Relaxed crystal structures

CuFeSe2 (P-42m), relaxed in PBE:
{"group": "P-42m", "cell": {"a": 5.498, "c": 5.498}, "sites": [["Cu", "1a", 0, 0, 0], ["Cu", "1c", 0, 0, 0.5], ["Fe", "2e", 0.5, 0, 0], ["Se", "4n", 0.263, 0.263, 0.2535]]}

KCuMnSe2 (Cccm), relaxed in PBE:
{"group": "Cccm", "cell": {"a": 13.936, "b": 5.713, "c": 5.769}, "sites": [["Mn", "4a", 0, 0, 0.25], ["Cu", "4b", 0, 0.5, 0.25], ["K", "4f", 0.25, 0.75, 0], ["Se", "8l", 0.1061, 0.2472, 0]]}

NaCuMnSe2 (P21/m), relaxed in PBE:
{"group": "P2_1/m", "cell": {"a": 7.061, "b": 4.088, "c": 7.249, "beta": 89.68}, "sites": [["Mn", "2e", 0.0947, 0.25, 0.6132], ["Cu", "2e", 0.5679, 0.75, 0.6035], ["Se", "2e", 0.089, 0.25, 0.2719], ["Se", "2e", 0.5808, 0.75, 0.2593], ["Na", "2e", 0.2611, 0.75, -0.0019]]}

KCuCoSe2 (Cccm), relaxed in PBE:
{"group": "Cccm", "cell": {"a": 13.819, "b": 5.68, "c": 5.521}, "sites": [["Co", "4a", 0, 0, 0.25], ["Cu", "4b", 0, 0.5, 0.25], ["K", "4f", 0.25, 0.75, 0], ["Se", "8l", 0.1045, 0.241, 0]]}

CuMnSeI (P4/nmm), relaxed in PBE:
{"group": "P4/nmm", "origin": 1, "cell": {"a": 4.078, "c": 13.855}, "sites": [["Mn", "2a", 0, 0, 0], ["Cu", "2b", 0, 0, 0.5], ["Se", "2c", 0, 0.5, 0.1038], ["I", "2c", 0, 0.5, 0.6241]]}

CuMnSeBr (P4/nmm), relaxed in PBE:
{"group": "P4/nmm", "origin": 1, "cell": {"a": 3.982, "c": 13.373}, "sites": [["Mn", "2a", 0, 0, 0], ["Cu", "2b", 0, 0, 0.5], ["Se", "2c", 0, 0.5, 0.1106], ["Br", "2c", 0, 0.5, 0.6166]]}

KCuMn3Se4 (Cmme), relaxed in PBE:
{"group": "Cmme", "cell": {"a": 5.696, "b": 14.389, "c": 11.375}, "sites": [["Cu", "4a", 0.25, 0, 0], ["Mn", "4b", 0.25, 0, 0.5], ["Mn", "8l", 0.25, 0, 0.2468], ["Se", "8m", 0, 0.104, 0.1261], ["Se", "8m", 0, 0.8987, 0.3753], ["K", "4g", 0, 0.25, 0.8605]]}

CuMn2AlSe4 (P-4m2), relaxed in PBE:
{"group": "P-4m2", "cell": {"a": 3.949, "c": 13.279}, "sites": [["Mn", "1a", 0, 0, 0], ["Mn", "1b", 0.5, 0.5, 0], ["Cu", "1c", 0.5, 0.5, 0.5], ["Al", "1d", 0, 0, 0.5], ["Se", "2g", 0, 0.5, 0.1124], ["Se", "2g", 0, 0.5, 0.6146]]}

CuMn2ScSe4 (P42/nmc), relaxed in PBE:
{"group": "P4_2/nmc", "origin": 1, "cell": {"a": 4.154, "c": 25.747}, "sites": [["Cu", "2a", 0, 0, 0], ["Sc", "2b", 0, 0, 0.5], ["Mn", "4c", 0, 0, 0.25], ["Se", "4d", 0, 0.5, 0.0575], ["Se", "4d", 0, 0.5, 0.3046]]}

CuMn2InSe4 (I-42m), relaxed in PBE:
{"group": "I-42m", "cell": {"a": 5.829, "c": 11.709}, "sites": [["Cu", "2a", 0, 0, 0], ["In", "2b", 0, 0, 0.5], ["Mn", "4d", 0, 0.5, 0.25], ["Se", "8i", 0.235, 0.235, 0.1271]]}

CuMn2InSe4 (P42/nmc), relaxed in PBE:
{"group": "P4_2/nmc", "origin": 1, "cell": {"a": 4.106, "c": 25.929}, "sites": [["Cu", "2a", 0, 0, 0], ["In", "2b", 0, 0, 0.5], ["Mn", "4c", 0, 0, 0.25], ["Se", "4d", 0, 0.5, 0.0634], ["Se", "4d", 0, 0.5, 0.305]]}
